Relaxed structures from a DFT study of V on Si's site at the coherent twin boundary on (111) in SiC (F-43m)

They can include metastable forms and reference structures, such as a clean host or a free molecule. Learned potentials proposed many of the starting structures, and made any amorphous part.

A guest at one site (C168Si167V, charge +1), relaxed in r2SCAN:
336
Lattice="9.2414 -5.3355 0 0 10.671 0 0 0 35.2273" pbc="T T T"
Si 7.704 -2.641 0.004
Si 3.102 -0.016 0.004
Si 6.161 0 -0.002
Si 1.537 2.694 0.004
Si 7.677 2.658 0.004
Si 3.08 5.336 -0.002
Si 6.14 5.32 0.004
Si 1.564 7.993 0.004
C 4.622 -2.668 1.88
C 7.7 -2.664 1.882
C 0 0 1.912
C 3.085 0 1.882
C 6.161 0 1.881
C 1.542 2.672 1.882
C 4.619 2.667 1.88
C 7.699 2.665 1.882
C 0 5.338 1.88
C 3.08 5.336 1.881
C 6.157 5.335 1.882
C 1.543 8 1.882
Si 6.159 -3.556 2.517
Si 1.564 -0.903 2.521
Si 4.627 -0.892 2.518
Si 7.701 -0.882 2.518
Si 0 1.806 2.521
Si 3.082 1.78 2.517
Si 6.155 1.775 2.518
Si 4.615 4.444 2.518
Si 7.677 4.433 2.521
Si 1.541 4.453 2.518
Si 0 7.112 2.517
Si 3.086 7.11 2.518
C 6.161 -3.557 4.396
C 1.541 -0.889 4.397
C 4.622 -0.889 4.397
C 7.701 -0.888 4.397
C 0 1.78 4.397
C 3.08 1.779 4.396
C 6.16 1.778 4.397
C 1.54 4.448 4.397
C 4.62 4.446 4.397
C 7.7 4.446 4.397
C 0 7.115 4.396
C 3.081 7.114 4.397
Si 7.699 -4.445 5.031
Si 3.085 -1.781 5.033
Si 6.162 -1.778 5.032
Si 1.542 0.891 5.031
Si 4.62 0.889 5.032
Si 7.701 0.89 5.032
Si 0 3.562 5.033
Si 3.08 3.557 5.032
Si 6.157 3.555 5.033
Si 1.541 6.226 5.032
Si 4.621 6.224 5.032
Si 0 8.891 5.031
C 7.701 -4.446 6.909
C 3.08 -1.778 6.91
C 6.161 -1.778 6.91
C 1.54 0.889 6.909
C 4.62 0.89 6.91
C 7.701 0.89 6.91
C 0 3.557 6.91
C 3.08 3.557 6.91
C 6.161 3.557 6.91
C 1.54 6.225 6.91
C 4.621 6.225 6.91
C 0 8.893 6.909
Si 4.621 -2.668 7.549
Si 7.701 -2.667 7.549
Si 0 0 7.548
Si 3.08 0.001 7.549
Si 6.161 0 7.549
Si 1.54 2.668 7.549
Si 4.62 2.668 7.549
Si 7.701 2.668 7.549
Si 0 5.336 7.549
Si 3.08 5.336 7.549
Si 6.161 5.336 7.549
Si 1.54 8.004 7.549
C 4.62 -2.667 9.435
C 7.701 -2.668 9.435
C 0 0 9.434
C 3.08 0.001 9.435
C 6.161 0 9.435
C 1.54 2.668 9.435
C 4.621 2.668 9.435
C 7.701 2.668 9.435
C 0 5.336 9.435
C 3.08 5.336 9.435
C 6.161 5.336 9.435
C 1.54 8.004 9.435
Si 7.701 -4.446 10.066
Si 3.08 -1.778 10.066
Si 6.161 -1.778 10.066
Si 1.54 0.89 10.066
Si 4.62 0.89 10.066
Si 7.701 0.89 10.066
Si 0 3.557 10.066
Si 3.08 3.557 10.066
Si 6.161 3.558 10.066
Si 1.54 6.225 10.066
Si 4.62 6.225 10.066
Si 0 8.893 10.066
C 7.701 -4.446 11.947
C 3.08 -1.778 11.947
C 6.161 -1.778 11.947
C 1.54 0.89 11.947
C 4.62 0.89 11.947
C 7.701 0.89 11.947
C 0 3.557 11.947
C 3.08 3.557 11.947
C 6.161 3.558 11.947
C 1.54 6.225 11.947
C 4.62 6.225 11.947
C 0 8.893 11.947
Si 6.161 -3.557 12.578
Si 1.54 -0.889 12.578
Si 4.62 -0.889 12.578
Si 7.701 -0.889 12.578
Si 0 1.779 12.578
Si 3.08 1.779 12.578
Si 6.161 1.779 12.578
Si 1.54 4.447 12.578
Si 4.62 4.447 12.578
Si 7.701 4.447 12.578
Si 0 7.115 12.578
Si 3.08 7.114 12.578
C 6.161 -3.557 14.462
C 1.54 -0.889 14.462
C 4.62 -0.889 14.462
C 7.701 -0.889 14.462
C 0 1.779 14.462
C 3.08 1.779 14.462
C 6.161 1.779 14.462
C 1.54 4.447 14.462
C 4.62 4.447 14.462
C 7.701 4.447 14.462
C 0 7.115 14.462
C 3.08 7.115 14.462
Si 4.62 -2.667 15.091
Si 7.701 -2.667 15.091
Si 0 0 15.091
Si 3.08 0 15.091
Si 6.161 0 15.091
Si 1.54 2.668 15.091
Si 4.62 2.668 15.091
Si 7.701 2.668 15.091
Si 0 5.336 15.091
Si 3.08 5.336 15.091
Si 6.161 5.336 15.091
Si 1.54 8.004 15.091
C 4.62 -2.667 16.977
C 7.701 -2.667 16.977
C 0 0.001 16.977
C 3.08 0.001 16.977
C 6.161 0.001 16.977
C 1.54 2.668 16.977
C 4.62 2.668 16.977
C 7.701 2.668 16.977
C 0 5.336 16.977
C 3.08 5.336 16.977
C 6.161 5.336 16.977
C 1.54 8.004 16.977
Si 7.701 -4.446 17.604
Si 3.08 -1.778 17.604
Si 6.161 -1.778 17.604
Si 1.54 0.89 17.604
Si 4.62 0.89 17.604
Si 7.701 0.89 17.604
Si 0 3.558 17.604
Si 3.08 3.558 17.604
Si 6.161 3.558 17.604
Si 1.54 6.225 17.604
Si 4.62 6.225 17.604
Si 0 8.893 17.604
C 7.701 -4.446 19.492
C 3.08 -1.778 19.492
C 6.161 -1.778 19.492
C 1.54 0.89 19.492
C 4.62 0.89 19.492
C 7.701 0.89 19.492
C 0 3.558 19.492
C 3.08 3.558 19.492
C 6.161 3.558 19.492
C 1.54 6.225 19.492
C 4.62 6.225 19.492
C 0 8.893 19.492
Si 6.161 -3.557 20.117
Si 1.54 -0.889 20.117
Si 4.62 -0.889 20.117
Si 7.701 -0.889 20.117
Si 0 1.779 20.117
Si 3.08 1.779 20.117
Si 6.161 1.779 20.117
Si 1.54 4.447 20.117
Si 4.62 4.447 20.117
Si 7.701 4.447 20.117
Si 0 7.115 20.117
Si 3.08 7.115 20.117
C 6.161 -3.557 22.007
C 1.54 -0.889 22.007
C 4.62 -0.889 22.006
C 7.701 -0.889 22.006
C 0 1.779 22.007
C 3.08 1.779 22.007
C 6.161 1.779 22.006
C 1.54 4.447 22.006
C 4.62 4.447 22.006
C 7.701 4.447 22.007
C 0 7.115 22.007
C 3.08 7.115 22.006
Si 4.62 -2.667 22.629
Si 7.701 -2.667 22.63
Si 0 0 22.63
Si 3.08 0 22.63
Si 6.161 0 22.63
Si 1.54 2.668 22.63
Si 4.62 2.668 22.63
Si 7.701 2.668 22.63
Si 0 5.336 22.63
Si 3.08 5.336 22.63
Si 6.161 5.336 22.63
Si 1.54 8.004 22.63
C 4.62 -2.667 24.52
C 7.701 -2.667 24.521
C 0 0 24.521
C 3.08 0 24.52
C 6.161 0 24.52
C 1.54 2.668 24.52
C 4.62 2.668 24.52
C 7.701 2.668 24.52
C 0 5.336 24.52
C 3.08 5.336 24.52
C 6.161 5.336 24.521
C 1.54 8.004 24.52
Si 7.701 -4.446 25.147
Si 3.08 -1.778 25.147
Si 6.161 -1.778 25.147
Si 1.54 0.89 25.147
Si 4.621 0.89 25.147
Si 7.701 0.89 25.147
Si 0 3.558 25.147
Si 3.08 3.558 25.147
Si 6.161 3.557 25.147
Si 1.54 6.225 25.147
Si 4.62 6.225 25.147
Si 0 8.893 25.147
C 7.701 -4.446 27.045
C 3.08 -1.778 27.045
C 6.16 -1.778 27.045
C 1.54 0.89 27.045
C 4.621 0.89 27.045
C 7.701 0.889 27.045
C 0 3.557 27.045
C 3.081 3.558 27.045
C 6.161 3.557 27.045
C 1.54 6.225 27.045
C 4.62 6.225 27.045
C 0 8.893 27.045
Si 4.621 -2.667 27.663
Si 7.701 -2.667 27.662
Si 0 0 27.661
Si 3.081 0 27.662
Si 6.161 0 27.664
Si 1.54 2.669 27.662
Si 4.621 2.668 27.663
Si 7.701 2.668 27.662
Si 0 5.336 27.663
Si 3.08 5.336 27.664
Si 6.16 5.336 27.662
Si 1.54 8.003 27.662
C 4.62 -2.667 29.558
C 7.7 -2.667 29.557
C 0 0 29.557
C 3.081 0 29.557
C 6.161 0 29.558
C 1.541 2.669 29.557
C 4.621 2.668 29.558
C 7.701 2.667 29.557
C 0 5.335 29.558
C 3.08 5.336 29.558
C 6.16 5.336 29.557
C 1.541 8.003 29.557
Si 6.16 -3.556 30.174
Si 1.542 -0.89 30.171
Si 4.622 -0.889 30.179
Si 7.701 -0.888 30.179
Si 0 1.781 30.171
Si 3.081 1.779 30.174
Si 6.16 1.778 30.179
Si 1.54 4.447 30.179
Si 4.62 4.446 30.179
Si 7.699 4.445 30.171
Si 0 7.114 30.174
Si 3.081 7.114 30.179
C 6.16 -3.556 32.073
C 1.543 -0.89 32.07
C 4.621 -0.89 32.075
C 7.701 -0.888 32.075
C 0 1.782 32.07
C 3.081 1.779 32.073
C 6.16 1.779 32.075
C 1.54 4.447 32.075
C 4.62 4.446 32.075
C 7.699 4.445 32.07
C 0 7.113 32.073
C 3.081 7.114 32.075
Si 7.703 -4.447 32.67
Si 3.085 -1.781 32.696
Si 6.162 -1.777 32.697
Si 1.538 0.888 32.67
Si 4.621 0.887 32.697
Si 7.699 0.89 32.697
Si 0 3.562 32.696
Si 3.079 3.559 32.697
Si 6.156 3.555 32.696
Si 1.542 6.225 32.697
Si 4.62 6.223 32.697
Si 0 8.895 32.67
C 7.674 -4.43 34.58
C 3.086 -1.781 34.59
C 6.162 -1.777 34.59
C 1.567 0.905 34.58
C 4.621 0.888 34.59
C 7.7 0.89 34.59
C 0 3.563 34.59
C 3.08 3.558 34.59
C 6.156 3.554 34.59
C 1.542 6.225 34.59
C 4.62 6.224 34.59
C 0 8.861 34.58
Si 4.627 -2.671 35.224
V 0 0 35.22
Si 4.615 2.665 35.224
Si 0 5.343 35.224
